Relaxed structures: P213 OsSi(110) on Pbam PbZrO3(100)

3 cells of OsSi(110) on 1 of PbZrO3(100), with [1-11] along [001]; the film is strained by +1.6% and −0.3% in the plane and −0.4% along its normal. The learned potential PET-MAD placed the film on the substrate, for up to three pairs of terminations. DFT then relaxed up to 6 Å on each side of the interface, with the rest of the substrate held and the rest of the film rigid, and the same atoms of each slab alone.

The interface (84 O, 84 Os, 28 Pb, 84 Si and 28 Zr atoms), relaxed in r2SCAN+rVV10:
308
Lattice="8.193 0 0 0 11.8044 0 0 0 60.48" pbc="T T F"
O 0.007 1.377 7.818
O 4.104 1.502 7.873
Zr 2.041 1.475 8.411
Zr 6.163 1.473 8.411
Pb 8.182 10.057 8.495
Pb 4.089 4.586 8.685
O 2.058 3.02 9.522
O 6.141 3.011 9.531
O 6.246 11.742 9.607
O 1.964 11.758 9.623
O 2.587 5.87 9.814
O 5.597 5.867 9.814
O 1.409 8.964 9.797
O 6.775 8.955 9.798
Pb 8.192 7.52 10.897
Pb 4.096 7.162 10.961
O 4.095 3.99 11.16
Zr 1.996 4.463 11.199
Zr 6.194 4.461 11.198
O 8.192 4.584 11.155
Zr 2.071 10.354 11.171
Zr 6.12 10.352 11.172
O 4.096 9.983 11.291
Pb 8.191 1.55 11.439
Pb 4.093 1.709 11.509
O 0 10.818 11.583
O 1.896 2.721 12.428
O 6.296 2.724 12.432
O 2.292 5.879 12.683
O 5.897 5.881 12.682
O 1.703 8.872 12.699
O 6.491 8.872 12.698
O 2.407 11.7 12.744
O 5.786 11.702 12.74
O 0 1.11 13.819
Pb 4.096 10.354 13.832
Pb 0 10.284 13.875
O 4.096 1.858 13.962
Zr 2.051 7.371 14.063
Zr 6.142 7.371 14.063
Zr 2.051 1.469 14.163
Zr 6.142 1.469 14.163
O 4.096 7.76 14.265
Pb 0 4.382 14.352
Pb 4.096 4.452 14.395
O 0 7.013 14.408
O 1.786 3.086 15.402
O 6.407 3.086 15.402
O 2.232 0 15.584
O 5.961 0 15.584
O 2.439 5.902 15.584
O 5.754 5.902 15.584
O 1.786 8.718 15.765
O 6.407 8.718 15.765
O 0 4.792 16.759
Pb 0 7.422 16.815
Pb 4.096 7.352 16.772
O 4.096 4.045 16.902
Zr 2.051 10.335 17.004
Zr 6.142 10.335 17.004
Zr 2.051 4.433 17.104
Zr 6.142 4.433 17.104
O 4.096 9.947 17.205
Pb 0 1.52 17.292
Pb 4.096 1.45 17.335
O 0 10.694 17.348
O 1.786 2.816 18.342
O 6.407 2.816 18.342
O 2.439 0 18.524
O 5.754 0 18.524
O 2.232 5.902 18.524
O 5.961 5.902 18.524
O 1.786 8.989 18.706
O 6.407 8.989 18.706
O 0 1.11 19.7
Pb 4.096 10.354 19.712
O 4.096 1.858 19.842
Pb 0 10.284 19.755
Zr 2.051 7.371 19.944
Zr 6.142 7.371 19.944
Zr 2.051 1.469 20.044
Zr 6.142 1.469 20.044
O 4.096 7.76 20.146
Pb 0 4.382 20.233
Pb 4.096 4.452 20.275
O 0 7.013 20.288
O 1.786 3.086 21.282
O 6.407 3.086 21.282
O 2.232 0 21.464
O 5.961 0 21.464
O 2.439 5.902 21.464
O 5.754 5.902 21.464
O 1.786 8.718 21.646
O 6.407 8.718 21.646
O 0 4.792 22.64
Pb 0 7.422 22.695
Pb 4.096 7.352 22.653
O 4.096 4.045 22.783
Zr 2.051 10.335 22.884
Zr 6.142 10.335 22.884
Zr 2.051 4.433 22.984
Zr 6.142 4.433 22.984
Pb 4.148 1.413 23.142
O 4.096 9.947 23.086
Pb 0.043 1.488 23.191
O 8.187 10.595 23.249
O 6.394 2.729 24.12
O 2.407 0.176 24.258
O 2.156 5.982 24.263
O 1.634 2.979 24.402
O 5.698 11.793 24.386
O 6.267 8.925 24.535
O 5.976 5.595 24.732
O 1.968 9.111 24.656
O 8.167 1.007 25.515
Pb 4.148 10.027 25.486
Pb 8.166 10.049 25.604
O 0.024 7.428 25.727
Zr 6.169 1.409 25.847
O 4.081 2.058 25.765
Zr 2.103 7.312 25.802
O 4.142 7.574 25.769
Zr 2.052 1.441 25.897
Zr 6.208 7.344 25.935
Pb 0.28 4.385 26.028
Pb 4.608 4.258 26.486
O 6.518 3.115 26.986
O 2.073 5.631 27.072
O 2.211 11.571 27.074
O 6.091 9.01 27.232
O 1.306 2.738 27.33
O 6.003 0.16 27.475
O 2.036 8.46 27.652
O 6.532 6.414 27.942
Zr 2.134 10.22 28.433
Zr 5.9 10.338 28.564
Pb 7.859 2.209 28.787
O 8.141 10.208 28.918
Pb 2.463 6.164 29.086
O 3.986 10.018 29.198
Si 6.906 6.931 29.419
Si 2.716 3.185 29.999
Si 0.023 11.414 30.116
Os 2.01 0.935 30.638
Si 4.399 0.935 30.574
Si 7.003 4.705 30.638
Os 7.441 8.841 30.631
Os 4.58 4.891 30.685
Si 1.609 8.667 30.985
Os 0.571 6.369 31.209
Os 3.444 10.277 31.246
Os 6.118 2.467 31.356
Os 0.73 3.43 31.429
Os 6.237 11.355 31.44
Os 3.457 7.259 31.547
Os 6.092 6.772 32.047
Si 5.35 9.076 31.979
Si 8.087 1.241 32.147
Si 2.474 5.08 32.139
Os 3.423 2.855 32.267
Os 0.761 10.669 32.273
Si 2.686 0.217 32.76
Si 5.34 4.15 32.812
Si 8.032 8.048 32.837
Si 5.392 1.181 33.239
Si 8.144 5.099 33.2
Si 2.695 9.081 33.252
Si 4.397 6.824 33.827
Os 4.78 10.671 33.838
Si 7.156 10.719 33.844
Si 1.669 2.836 33.88
Os 7.488 2.829 33.907
Os 1.993 6.74 33.891
Os 6.158 5.33 34.642
Os 0.702 0.363 34.707
Os 3.436 1.341 34.696
Os 3.427 4.297 34.715
Os 6.161 8.234 34.671
Os 0.699 9.223 34.712
Os 6.153 0.862 35.511
Si 5.381 3.122 35.517
Os 0.691 4.797 35.511
Si 8.112 7.057 35.517
Os 3.422 8.732 35.511
Si 2.65 10.991 35.517
Si 8.101 2.156 36.094
Si 2.639 6.091 36.094
Si 5.37 10.026 36.094
Si 2.629 3.137 36.605
Si 5.36 7.072 36.605
Si 8.091 11.006 36.605
Os 2.071 0.846 37.191
Si 4.434 0.856 37.187
Os 4.802 4.781 37.191
Si 7.165 4.791 37.187
Si 1.703 8.726 37.187
Os 7.533 8.716 37.191
Os 6.16 2.313 38.033
Os 0.686 3.304 38.015
Os 0.698 6.248 38.033
Os 3.417 7.239 38.015
Os 3.429 10.183 38.033
Os 6.148 11.174 38.015
Si 8.112 1.154 38.859
Os 3.422 2.83 38.853
Si 2.65 5.089 38.859
Os 6.153 6.765 38.853
Si 5.381 9.024 38.859
Os 0.691 10.699 38.853
Si 2.639 0.189 39.436
Si 5.37 4.124 39.436
Si 8.101 8.059 39.436
Si 5.36 1.169 39.947
Si 8.091 5.104 39.947
Si 2.629 9.039 39.947
Si 1.703 2.824 40.529
Os 7.533 2.813 40.533
Os 2.071 6.748 40.533
Si 4.434 6.758 40.529
Os 4.802 10.683 40.533
Si 7.165 10.693 40.529
Os 0.698 0.346 41.375
Os 3.417 1.337 41.357
Os 3.429 4.281 41.375
Os 6.148 5.272 41.357
Os 6.16 8.216 41.375
Os 0.686 9.207 41.357
Os 6.153 0.862 42.194
Si 5.381 3.122 42.2
Os 0.691 4.797 42.194
Si 8.112 7.057 42.2
Os 3.422 8.732 42.194
Si 2.65 10.991 42.2
Si 8.101 2.156 42.777
Si 2.639 6.091 42.777
Si 5.37 10.026 42.777
Si 2.629 3.137 43.288
Si 5.36 7.072 43.288
Si 8.091 11.006 43.288
Os 2.071 0.846 43.874
Si 4.434 0.856 43.87
Os 4.802 4.781 43.874
Si 7.165 4.791 43.87
Si 1.703 8.726 43.87
Os 7.533 8.716 43.874
Os 6.16 2.313 44.717
Os 0.686 3.304 44.698
Os 0.698 6.248 44.717
Os 3.417 7.239 44.698
Os 3.429 10.183 44.717
Os 6.148 11.174 44.698
Si 8.112 1.154 45.542
Os 3.422 2.83 45.536
Si 2.65 5.089 45.542
Os 6.153 6.765 45.536
Si 5.381 9.024 45.542
Os 0.691 10.699 45.536
Si 2.639 0.189 46.119
Si 5.37 4.124 46.119
Si 8.101 8.059 46.119
Si 5.36 1.169 46.63
Si 8.091 5.104 46.63
Si 2.629 9.039 46.63
Si 1.703 2.824 47.212
Os 7.533 2.813 47.216
Os 2.071 6.748 47.216
Si 4.434 6.758 47.212
Os 4.802 10.683 47.216
Si 7.165 10.693 47.212
Os 0.71 0.36 48.026
Os 3.437 1.343 48.023
Os 3.441 4.295 48.026
Os 6.168 5.278 48.023
Os 6.171 8.229 48.026
Os 0.706 9.213 48.023
Os 6.142 0.837 48.874
Si 5.444 3.101 48.851
Os 0.68 4.772 48.874
Si 8.175 7.036 48.851
Os 3.411 8.707 48.874
Si 2.713 10.971 48.851
Si 8.101 2.187 49.468
Si 2.639 6.122 49.468
Si 5.37 10.057 49.468
Si 2.757 3.061 49.918
Si 5.488 6.996 49.918
Si 0.026 10.931 49.918
Os 2.073 0.814 50.469
Os 4.804 4.749 50.469
Os 7.535 8.684 50.469
Si 4.534 0.799 50.77
Si 7.265 4.734 50.77
Si 1.803 8.669 50.77
Os 6.304 2.368 51.324
Os 0.842 6.303 51.324
Os 3.573 10.238 51.324
Os 0.889 3.263 51.355
Os 3.62 7.197 51.355
Os 6.351 11.132 51.355
Si 8.157 1.035 52.039
Si 2.695 4.97 52.039
Si 5.426 8.905 52.039
Os 3.531 2.691 52.127
Os 6.262 6.626 52.127
Os 0.8 10.561 52.127
Si 2.714 0.234 52.696
Si 5.445 4.169 52.696
Si 8.176 8.104 52.696

The strained slab of P213 OsSi(110) alone (84 Os and 84 Si atoms), relaxed in r2SCAN+rVV10:
168
Lattice="8.193 0 0 0 11.8044 0 0 0 35.84" pbc="T T F"
Si 2.65 3.264 6.55
Si 5.381 7.199 6.55
Si 8.112 11.134 6.55
Si 4.287 0.877 7.137
Si 7.018 4.811 7.137
Si 1.556 8.746 7.137
Os 1.901 0.915 7.178
Os 4.632 4.85 7.178
Os 7.363 8.785 7.178
Os 6.031 2.499 7.931
Os 0.569 6.434 7.931
Os 3.3 10.368 7.931
Os 0.633 3.481 7.966
Os 3.364 7.415 7.966
Os 6.095 11.35 7.966
Si 7.983 1.208 8.466
Si 2.521 5.143 8.466
Si 5.252 9.077 8.466
Os 3.349 2.841 8.812
Os 6.08 6.776 8.812
Os 0.618 10.711 8.812
Si 2.51 0.298 9.345
Si 5.241 4.233 9.345
Si 7.972 8.167 9.345
Si 5.34 1.169 9.774
Si 8.071 5.104 9.774
Si 2.609 9.039 9.774
Si 1.639 2.846 10.427
Os 7.489 2.772 10.4
Os 2.027 6.707 10.4
Si 4.37 6.781 10.427
Os 4.758 10.642 10.4
Si 7.101 10.716 10.427
Os 0.683 0.336 11.274
Os 3.412 1.323 11.261
Os 3.414 4.271 11.274
Os 6.143 5.258 11.261
Os 6.145 8.206 11.274
Os 0.681 9.193 11.261
Os 6.139 0.827 12.066
Si 5.367 3.086 12.072
Os 0.677 4.761 12.066
Si 8.098 7.021 12.072
Os 3.408 8.696 12.066
Si 2.636 10.956 12.072
Si 8.087 2.121 12.649
Si 2.625 6.056 12.649
Si 5.356 9.99 12.649
Si 2.614 3.101 13.16
Si 5.345 7.036 13.16
Si 8.076 10.97 13.16
Os 2.057 0.81 13.746
Si 4.42 0.82 13.742
Os 4.788 4.745 13.746
Si 7.151 4.755 13.742
Si 1.689 8.69 13.742
Os 7.519 8.68 13.746
Os 6.146 2.277 14.588
Os 0.672 3.269 14.57
Os 0.683 6.212 14.588
Os 3.403 7.203 14.57
Os 3.414 10.147 14.588
Os 6.134 11.138 14.57
Si 8.098 1.119 15.413
Os 3.408 2.794 15.407
Si 2.636 5.053 15.413
Os 6.139 6.729 15.407
Si 5.367 8.988 15.413
Os 0.677 10.664 15.407
Si 2.625 0.153 15.99
Si 5.356 4.088 15.99
Si 8.087 8.023 15.99
Si 5.345 1.133 16.501
Si 8.076 5.068 16.501
Si 2.614 9.003 16.501
Si 1.689 2.788 17.083
Os 7.519 2.778 17.087
Os 2.057 6.713 17.087
Si 4.42 6.723 17.083
Os 4.788 10.647 17.087
Si 7.151 10.657 17.083
Os 0.683 0.31 17.93
Os 3.403 1.301 17.911
Os 3.414 4.245 17.93
Os 6.134 5.236 17.911
Os 6.146 8.18 17.93
Os 0.672 9.171 17.911
Os 6.139 0.827 18.749
Os 0.677 4.761 18.749
Os 3.408 8.696 18.749
Si 5.367 3.086 18.755
Si 8.098 7.021 18.755
Si 2.636 10.956 18.755
Si 8.087 2.121 19.332
Si 2.625 6.056 19.332
Si 5.356 9.99 19.332
Si 2.614 3.101 19.843
Si 5.345 7.036 19.843
Si 8.076 10.97 19.843
Os 2.057 0.81 20.429
Si 4.42 0.82 20.425
Os 4.788 4.745 20.429
Si 7.151 4.755 20.425
Si 1.689 8.69 20.425
Os 7.519 8.68 20.429
Os 6.146 2.277 21.271
Os 0.672 3.269 21.253
Os 0.683 6.212 21.271
Os 3.403 7.203 21.253
Os 3.414 10.147 21.271
Os 6.134 11.138 21.253
Si 8.098 1.119 22.096
Os 3.408 2.794 22.09
Si 2.636 5.053 22.096
Os 6.139 6.729 22.09
Si 5.367 8.988 22.096
Os 0.677 10.664 22.09
Si 2.625 0.153 22.674
Si 5.356 4.088 22.674
Si 8.087 8.023 22.674
Si 5.345 1.133 23.185
Si 8.076 5.068 23.185
Si 2.614 9.003 23.185
Si 1.689 2.788 23.767
Os 7.519 2.778 23.77
Os 2.057 6.713 23.77
Si 4.42 6.723 23.767
Os 4.788 10.647 23.77
Si 7.151 10.657 23.767
Os 0.695 0.324 24.581
Os 3.422 1.307 24.578
Os 3.426 4.259 24.581
Os 6.153 5.242 24.578
Os 6.157 8.194 24.581
Os 0.691 9.177 24.578
Os 6.128 0.801 25.428
Si 5.429 3.066 25.406
Os 0.666 4.736 25.428
Si 8.16 7 25.406
Os 3.397 8.671 25.428
Si 2.698 10.935 25.406
Si 8.086 2.151 26.022
Si 2.624 6.086 26.022
Si 5.355 10.021 26.022
Si 2.743 3.026 26.473
Si 5.474 6.96 26.473
Si 0.012 10.895 26.473
Os 2.059 0.778 27.024
Os 4.79 4.713 27.024
Os 7.521 8.648 27.024
Si 4.52 0.764 27.324
Si 7.251 4.698 27.324
Si 1.789 8.633 27.324
Os 6.289 2.333 27.878
Os 0.875 3.227 27.909
Os 0.828 6.267 27.878
Os 3.606 7.162 27.909
Os 3.558 10.202 27.878
Os 6.337 11.096 27.909
Si 8.143 0.999 28.594
Si 2.681 4.934 28.594
Si 5.412 8.869 28.594
Os 3.517 2.656 28.682
Os 6.248 6.59 28.682
Os 0.786 10.525 28.682
Si 2.7 0.198 29.25
Si 5.431 4.133 29.25
Si 8.161 8.068 29.25

The interface (84 O, 84 Os, 28 Pb, 84 Si and 28 Zr atoms), relaxed in r2SCAN+rVV10:
308
Lattice="8.193 0 0 0 11.8044 0 0 0 60.48" pbc="T T F"
O 0.012 1.425 7.564
O 4.096 1.377 7.627
Zr 2.069 1.296 8.179
Zr 6.126 1.264 8.167
Pb 8.155 4.048 8.322
Pb 4.178 4.566 8.382
Pb 8.129 7.485 9.028
O 6.296 2.93 9.146
O 1.898 2.95 9.191
O 5.843 5.673 9.344
O 2.515 5.718 9.365
O 2.061 11.709 9.455
O 6.102 11.785 9.542
O 6.601 8.797 9.648
O 1.728 8.575 9.873
O 0.02 4.567 10.542
Pb 3.655 7.378 10.515
O 4.118 3.993 10.762
Zr 6.157 10.19 10.928
Zr 1.995 10.26 10.948
Zr 2.071 4.438 10.988
Zr 6.132 4.52 11.015
O 4.073 9.98 11.102
Pb 4.146 1.39 11.304
Pb 8.167 1.464 11.263
O 8.188 10.736 11.374
O 6.383 2.796 12.208
O 1.809 2.853 12.26
O 2.296 5.982 12.302
O 2.432 0.032 12.418
O 5.747 0.02 12.434
O 5.976 5.851 12.474
O 1.865 9.049 12.71
O 6.354 9.026 12.676
O 0 1.11 13.601
Pb 4.096 10.354 13.614
O 4.096 1.858 13.744
Pb 0 10.284 13.657
Zr 2.051 7.371 13.845
Zr 6.142 7.371 13.845
Zr 2.051 1.469 13.945
Zr 6.142 1.469 13.945
O 4.096 7.76 14.047
Pb 0 4.382 14.134
Pb 4.096 4.452 14.177
O 0 7.013 14.19
O 1.786 3.086 15.184
O 6.407 3.086 15.184
O 2.232 0 15.365
O 5.961 0 15.365
O 2.439 5.902 15.365
O 5.754 5.902 15.365
O 1.786 8.718 15.547
O 6.407 8.718 15.547
O 0 4.792 16.541
Pb 0 7.422 16.597
Pb 4.096 7.352 16.554
O 4.096 4.045 16.684
Zr 2.051 10.335 16.786
Zr 6.142 10.335 16.786
Zr 2.051 4.433 16.886
Zr 6.142 4.433 16.886
O 4.096 9.947 16.987
Pb 0 1.52 17.074
Pb 4.096 1.45 17.117
O 0 10.694 17.13
O 1.786 2.816 18.124
O 6.407 2.816 18.124
O 2.439 0 18.306
O 5.754 0 18.306
O 2.232 5.902 18.306
O 5.961 5.902 18.306
O 1.786 8.989 18.487
O 6.407 8.989 18.487
O 0 1.11 19.482
Pb 0 10.284 19.537
Pb 4.096 10.354 19.494
O 4.096 1.858 19.624
Zr 2.051 7.371 19.726
Zr 6.142 7.371 19.726
Zr 2.051 1.469 19.826
Zr 6.142 1.469 19.826
O 4.096 7.76 19.927
Pb 0 4.382 20.015
Pb 4.096 4.452 20.057
O 0 7.013 20.07
O 1.786 3.086 21.064
O 6.407 3.086 21.064
O 2.232 0 21.246
O 5.961 0 21.246
O 2.439 5.902 21.246
O 5.754 5.902 21.246
O 1.786 8.718 21.428
O 6.407 8.718 21.428
O 0 4.792 22.422
Pb 4.096 7.352 22.435
Pb 0 7.422 22.477
O 4.096 4.045 22.564
Zr 2.051 10.335 22.666
Zr 6.142 10.335 22.666
Zr 2.051 4.433 22.766
Zr 6.142 4.433 22.766
Pb 8.172 1.468 22.919
O 4.096 9.947 22.868
Pb 4.149 1.397 23.03
O 0.003 10.658 23.02
O 1.689 2.83 24
O 6.497 2.834 23.994
O 2.457 0.022 24.146
O 6.101 5.96 24.133
O 5.764 0.026 24.16
O 2.079 5.936 24.169
O 1.79 9.013 24.429
O 6.387 9.033 24.397
O 0.007 1.075 25.253
Pb 4.104 10.195 25.284
Pb 8.179 10.302 25.357
O 4.08 7.756 25.538
O 4.097 1.899 25.591
Pb 0.074 4.144 25.589
Zr 6.099 7.339 25.572
Zr 2.04 1.482 25.671
Zr 2.032 7.291 25.651
Zr 6.169 1.612 25.756
O 8.154 7.17 26.167
O 1.721 3.094 26.833
O 6.653 3.156 26.839
O 1.963 0.019 27.14
O 6.257 0.126 27.204
O 2.6 6.019 27.226
O 5.672 6.147 27.245
Pb 3.75 3.989 27.308
O 2.23 8.828 27.342
O 5.942 8.97 27.275
Pb 7.672 5.82 28.16
Pb 4.052 7.372 28.31
Zr 2.065 10.404 28.377
Zr 6.137 10.471 28.378
O 4.128 10.659 28.976
O 0.003 9.972 29.083
Si 7.657 9 30.33
Si 2.373 1.462 30.354
Si 5.095 5.231 30.368
Si 4.048 10.713 30.674
Os 4.393 2.944 30.915
Si 6.768 2.88 30.858
Os 7.125 6.788 30.918
Si 1.322 6.832 30.971
Os 1.721 10.949 31.159
Os 5.715 0.609 31.699
Os 0.316 4.469 31.718
Os 3.042 8.464 31.681
Os 5.803 9.457 31.723
Os 0.367 1.577 31.783
Os 3.103 5.495 31.79
Si 2.285 3.252 32.306
Si 4.993 7.182 32.273
Si 7.663 11.14 32.276
Os 0.342 8.858 32.523
Os 3.092 1.013 32.625
Os 5.812 4.873 32.621
Si 4.993 2.387 33.117
Si 7.731 6.201 33.143
Si 2.315 10.076 33.214
Si 7.782 3.202 33.573
Si 2.344 7.137 33.559
Si 5.055 11.079 33.552
Si 1.335 0.941 34.211
Os 7.177 0.878 34.205
Os 1.73 4.821 34.211
Si 4.083 4.918 34.219
Os 4.467 8.752 34.194
Si 6.825 8.823 34.166
Os 0.393 7.315 35.025
Os 0.394 10.244 35.05
Os 3.121 2.384 35.059
Os 5.851 3.378 35.061
Os 5.862 6.319 35.071
Os 3.131 11.259 35.051
Si 5.08 1.198 35.861
Os 0.39 2.873 35.855
Si 7.811 5.133 35.861
Os 3.121 6.808 35.855
Si 2.349 9.067 35.861
Os 5.852 10.743 35.855
Si 7.799 0.232 36.438
Si 2.337 4.167 36.438
Si 5.068 8.102 36.438
Si 2.327 1.213 36.949
Si 5.058 5.147 36.949
Si 7.789 9.082 36.949
Os 4.5 2.857 37.535
Si 6.864 2.867 37.531
Si 1.401 6.802 37.531
Os 7.231 6.792 37.535
Os 1.77 10.726 37.535
Si 4.133 10.736 37.531
Os 5.858 0.389 38.377
Os 0.385 1.38 38.359
Os 0.396 4.324 38.377
Os 3.116 5.315 38.359
Os 3.127 8.259 38.377
Os 5.847 9.25 38.359
Os 3.121 0.906 39.197
Si 2.349 3.165 39.203
Os 5.852 4.841 39.197
Si 5.08 7.1 39.203
Os 0.39 8.775 39.197
Si 7.811 11.035 39.203
Si 5.068 2.2 39.78
Si 7.799 6.135 39.78
Si 2.337 10.069 39.78
Si 7.789 3.18 40.291
Si 2.327 7.115 40.291
Si 5.058 11.05 40.291
Si 1.401 0.899 40.873
Os 7.231 0.889 40.877
Os 1.77 4.824 40.877
Si 4.133 4.834 40.873
Os 4.5 8.759 40.877
Si 6.864 8.769 40.873
Os 3.127 2.357 41.719
Os 5.847 3.348 41.701
Os 5.858 6.291 41.719
Os 0.385 7.282 41.701
Os 0.396 10.226 41.719
Os 3.116 11.217 41.701
Si 5.08 1.198 42.544
Os 0.39 2.873 42.538
Si 7.811 5.133 42.544
Os 3.121 6.808 42.538
Si 2.349 9.067 42.544
Os 5.852 10.743 42.538
Si 7.799 0.232 43.121
Si 2.337 4.167 43.121
Si 5.068 8.102 43.121
Si 2.327 1.213 43.632
Si 5.058 5.147 43.632
Si 7.789 9.082 43.632
Os 4.5 2.857 44.218
Si 6.864 2.867 44.214
Si 1.401 6.802 44.214
Os 7.231 6.792 44.218
Os 1.77 10.726 44.218
Si 4.133 10.736 44.214
Os 0.385 1.38 45.042
Os 3.116 5.315 45.042
Os 5.847 9.25 45.042
Os 5.858 0.389 45.061
Os 0.396 4.324 45.061
Os 3.127 8.259 45.061
Os 3.121 0.906 45.88
Si 2.349 3.165 45.886
Os 5.852 4.841 45.88
Si 5.08 7.1 45.886
Os 0.39 8.775 45.88
Si 7.811 11.035 45.886
Si 5.068 2.2 46.463
Si 7.799 6.135 46.463
Si 2.337 10.069 46.463
Si 7.789 3.18 46.974
Si 2.327 7.115 46.974
Si 5.058 11.05 46.974
Si 1.401 0.899 47.556
Os 7.231 0.889 47.56
Os 1.77 4.824 47.56
Si 4.133 4.834 47.556
Os 4.5 8.759 47.56
Si 6.864 8.769 47.556
Os 3.139 2.371 48.37
Os 5.866 3.354 48.367
Os 5.87 6.305 48.37
Os 0.404 7.289 48.367
Os 0.408 10.24 48.37
Os 3.135 11.223 48.367
Si 5.142 1.177 49.195
Os 0.378 2.848 49.218
Si 7.873 5.112 49.195
Os 3.109 6.783 49.218
Si 2.411 9.047 49.195
Os 5.84 10.718 49.218
Si 7.799 0.263 49.812
Si 2.337 4.198 49.812
Si 5.068 8.133 49.812
Si 2.456 1.137 50.262
Si 5.187 5.072 50.262
Si 7.918 9.007 50.262
Os 4.503 2.825 50.813
Os 7.234 6.76 50.813
Os 1.772 10.694 50.813
Si 6.963 2.81 51.114
Si 1.502 6.745 51.114
Si 4.232 10.68 51.114
Os 6.002 0.444 51.668
Os 0.587 1.339 51.699
Os 0.54 4.379 51.668
Os 3.318 5.273 51.699
Os 3.271 8.314 51.668
Os 6.049 9.208 51.699
Si 2.394 3.046 52.384
Si 5.125 6.981 52.384
Si 7.856 10.915 52.384
Os 3.23 0.767 52.471
Os 5.961 4.702 52.471
Os 0.499 8.637 52.471
Si 5.143 2.245 53.04
Si 7.874 6.179 53.04
Si 2.412 10.114 53.04
